Relaxed structures: Cmc21 Ca3Ti2O7(100) on Pm-3m SrTiO3(100)

1 cell of Ca3Ti2O7(100) on 2 of SrTiO3(100), with [001] along [011]; the film is strained by +2.2% and +1.5% in the plane and −1.4% along its normal. The learned potential PET-MAD placed the film on the substrate, for up to three pairs of terminations. DFT then relaxed up to 6 Å on each side of the interface, with the rest of the substrate held and the rest of the film rigid, and the same atoms of each slab alone.

The interface (12 Ca, 58 O, 10 Sr and 18 Ti atoms), relaxed in r2SCAN+rVV10:
98
Lattice="3.902 3.902 0 -3.902 3.902 0 0 0 50.4" pbc="T T F"
O 1.948 1.948 6.966
O 1.948 5.85 6.966
Sr -3.898 3.904 7.175
Sr 0.004 3.904 7.175
O -0.001 1.949 8.912
Ti -1.95 1.952 8.867
Ti 1.952 1.952 8.867
O -1.952 3.9 8.911
O 1.95 3.9 8.911
O -0.001 5.851 8.912
O 1.95 1.949 10.878
Sr -3.9 3.903 10.92
Sr 0.002 3.903 10.92
O 1.95 5.851 10.878
Ti -1.951 1.951 12.813
O 0 1.951 12.813
Ti 1.951 1.951 12.813
O -1.951 3.902 12.813
O 1.951 3.902 12.813
O 0 5.853 12.813
Sr 0 0 14.764
O -1.951 1.951 14.764
O 1.951 1.951 14.764
Sr 0 3.902 14.764
Ti -1.951 1.951 16.715
O 0 1.951 16.715
Ti 1.951 1.951 16.715
O -1.951 3.902 16.715
O 1.951 3.902 16.715
O 0 5.853 16.715
Sr 0 0 18.666
O -1.951 1.951 18.666
O 1.951 1.951 18.666
Sr 0 3.902 18.666
Ti -1.958 1.963 20.617
O -2.018 3.903 20.553
Ti -1.936 5.843 20.617
O 0 5.787 20.552
O -0.001 2.009 20.667
O 2.008 3.902 20.666
Sr -3.892 3.897 22.519
Sr -0.001 3.908 22.52
O -2.063 2.074 22.564
O -1.827 5.748 22.566
O -0.003 1.712 24.321
O 1.709 3.903 24.328
Ti -1.827 2.003 24.517
Ti 2.019 2.066 24.521
O -1.706 3.894 24.727
O -0.013 6.101 24.729
O 1.588 2.167 26.393
Ca -3.674 4.048 26.354
Ca 0.177 4.071 26.356
O 2.158 5.521 26.396
O -1.629 3.943 27.96
O -0.009 6.199 27.962
Ti -1.831 5.803 28.25
Ti -1.873 1.878 28.3
O -0.014 1.68 28.571
O 1.658 3.939 28.562
O -2.176 2.342 30.144
Ca -0.091 3.724 30.116
O -1.575 5.634 30.143
Ca -0.11 7.683 30.112
O -0.008 1.697 31.743
O 1.694 3.898 31.745
Ti -1.867 2.001 32.052
Ti -1.862 5.916 32.059
O -1.665 3.908 32.304
O 0.003 6.149 32.306
Ca 0.154 0.227 33.719
Ca 0.229 4.027 33.714
O 1.613 2.145 33.93
O 2.143 5.512 33.928
O -0.338 4.096 35.919
O 0.192 7.463 35.921
Ca -1.798 2.177 36.13
Ca -1.721 5.978 36.135
O 0.287 1.957 37.545
O 1.955 4.197 37.542
Ti -3.819 3.952 37.798
Ti 0.088 3.963 37.791
O -1.957 3.648 38.106
O -0.256 5.849 38.105
O -0.228 0.356 39.697
O 0.364 3.674 39.697
Ca -2.038 5.738 39.681
Ca 1.86 5.755 39.677
O -1.967 3.59 41.302
O -0.308 5.833 41.306
Ti -3.808 3.985 41.629
Ti 0.1 3.985 41.63
O 0.343 1.953 41.881
O 1.958 4.24 41.884
Ca -1.808 2.262 43.215
Ca -1.632 5.98 43.214
O -0.378 4.076 43.447
O 0.182 7.425 43.448

The strained slab of Cmc21 Ca3Ti2O7(100) alone (12 Ca, 28 O and 8 Ti atoms), relaxed in r2SCAN+rVV10:
48
Lattice="3.902 3.902 0 -3.902 3.902 0 0 0 30.24" pbc="T T F"
O 1.572 2.132 6.597
O 2.143 5.465 6.596
Ca 0.146 0.317 6.828
Ca 0.327 4.036 6.829
O -1.588 3.908 8.157
O 0.016 6.207 8.154
Ti -1.854 2.039 8.415
Ti -1.848 5.939 8.414
O -0.009 1.636 8.749
O 1.646 3.884 8.747
O -2.176 2.313 10.34
O -1.58 5.624 10.342
Ca -0.092 3.778 10.363
Ca 3.798 3.799 10.365
O -0.005 1.697 11.937
O 1.696 3.898 11.939
Ti -1.864 2.002 12.246
Ti -1.859 5.917 12.253
O -1.662 3.908 12.498
O 0.006 6.149 12.5
Ca 0.157 0.227 13.913
Ca 0.232 4.027 13.908
O 1.615 2.145 14.125
O 2.146 5.512 14.122
O -0.336 4.096 16.113
O 0.195 7.463 16.116
Ca -1.795 2.177 16.325
Ca -1.718 5.978 16.329
O 0.29 1.957 17.739
O 1.958 4.197 17.736
Ti -3.816 3.952 17.992
Ti 0.091 3.964 17.985
O -1.954 3.648 18.301
O -0.253 5.849 18.299
O -0.226 0.356 19.892
O 0.366 3.674 19.892
Ca -2.036 5.738 19.875
Ca 1.862 5.755 19.871
O -1.964 3.59 21.496
O -0.305 5.833 21.5
Ti -3.806 3.985 21.823
Ti 0.103 3.985 21.824
O 0.346 1.953 22.075
O 1.961 4.24 22.078
Ca -1.806 2.263 23.409
Ca -1.629 5.98 23.408
O -0.375 4.076 23.642
O 0.185 7.425 23.642

The interface (12 Ca, 58 O, 10 Sr and 18 Ti atoms), relaxed in r2SCAN+rVV10:
98
Lattice="3.902 3.902 0 -3.902 3.902 0 0 0 50.4" pbc="T T F"
O 0.046 1.98 6.837
O -1.913 3.937 6.83
O 1.989 3.937 6.83
O 0.046 5.881 6.837
Ti 1.89 1.905 6.924
Ti 1.89 5.806 6.924
Sr -0.035 3.886 8.664
Sr 3.867 3.886 8.664
O -1.932 1.957 8.765
O -1.932 5.859 8.765
Ti 1.908 1.948 10.732
O 0.022 1.952 10.715
O -1.923 3.902 10.716
O 1.979 3.902 10.716
Ti 1.908 5.85 10.732
O 0.022 5.854 10.715
Sr 0 0 12.654
O -1.951 1.951 12.654
O 1.951 1.951 12.654
Sr 0 3.902 12.654
Ti -1.951 1.951 14.605
O 0 1.951 14.605
Ti 1.951 1.951 14.605
O -1.951 3.902 14.605
O 1.951 3.902 14.605
O 0 5.853 14.605
Sr 0 0 16.556
O -1.951 1.951 16.556
O 1.951 1.951 16.556
Sr 0 3.902 16.556
Ti -1.951 1.951 18.507
O 0 1.951 18.507
Ti 1.951 1.951 18.507
O -1.951 3.902 18.507
O 1.951 3.902 18.507
O 0 5.853 18.507
Sr -3.9 3.9 20.418
Sr -0.003 3.906 20.418
O -1.936 5.834 20.449
O 1.932 5.867 20.449
Ti -1.944 1.947 22.432
O -0.002 1.956 22.352
Ti 1.944 1.961 22.432
O -1.951 3.9 22.425
O 1.957 3.9 22.352
O -0.001 5.852 22.424
Sr 0.001 0.004 24.156
Sr 0.002 3.905 24.156
O 1.878 2.003 24.378
O 2.003 5.779 24.378
O -0.445 3.98 26.516
O 0.078 7.361 26.516
Ca -1.925 2.107 26.704
Ca -1.796 5.878 26.704
O 0.212 1.853 28.109
O 1.853 4.115 28.106
Ti -0.015 3.88 28.373
Ti 3.88 3.884 28.373
O -2.065 3.534 28.683
O -0.369 5.74 28.68
O 0.257 3.568 30.28
O 3.562 4.159 30.278
Ca -2.14 5.633 30.281
Ca 1.741 5.663 30.282
O -2.064 3.548 31.875
O -0.363 5.75 31.877
Ti -0.016 3.866 32.191
Ti -0.021 7.755 32.184
O 0.181 1.858 32.436
O 1.849 4.099 32.438
Ca -1.828 5.879 33.846
Ca -1.903 2.079 33.851
O -0.444 3.997 34.063
O 0.087 7.363 34.06
O 1.507 2.046 36.051
O 2.038 5.413 36.053
Ca 0.048 0.126 36.263
Ca 0.125 3.928 36.267
O -1.769 3.809 37.677
O -0.101 6.049 37.674
Ti -1.969 5.815 37.923
Ti 1.929 5.803 37.93
O -0.112 1.597 38.239
O 1.589 3.798 38.237
Ca -0.193 3.688 39.813
Ca 3.705 3.705 39.809
O -1.693 5.525 39.83
O 1.617 6.109 39.83
O -0.121 1.539 41.434
O 1.538 3.783 41.438
Ti -1.956 5.836 41.762
Ti 1.939 5.837 41.761
O -1.713 3.804 42.013
O -0.099 6.091 42.016
Ca 0.037 0.212 43.347
Ca 0.213 3.93 43.346
O 1.468 2.025 43.58
O 2.028 5.374 43.58
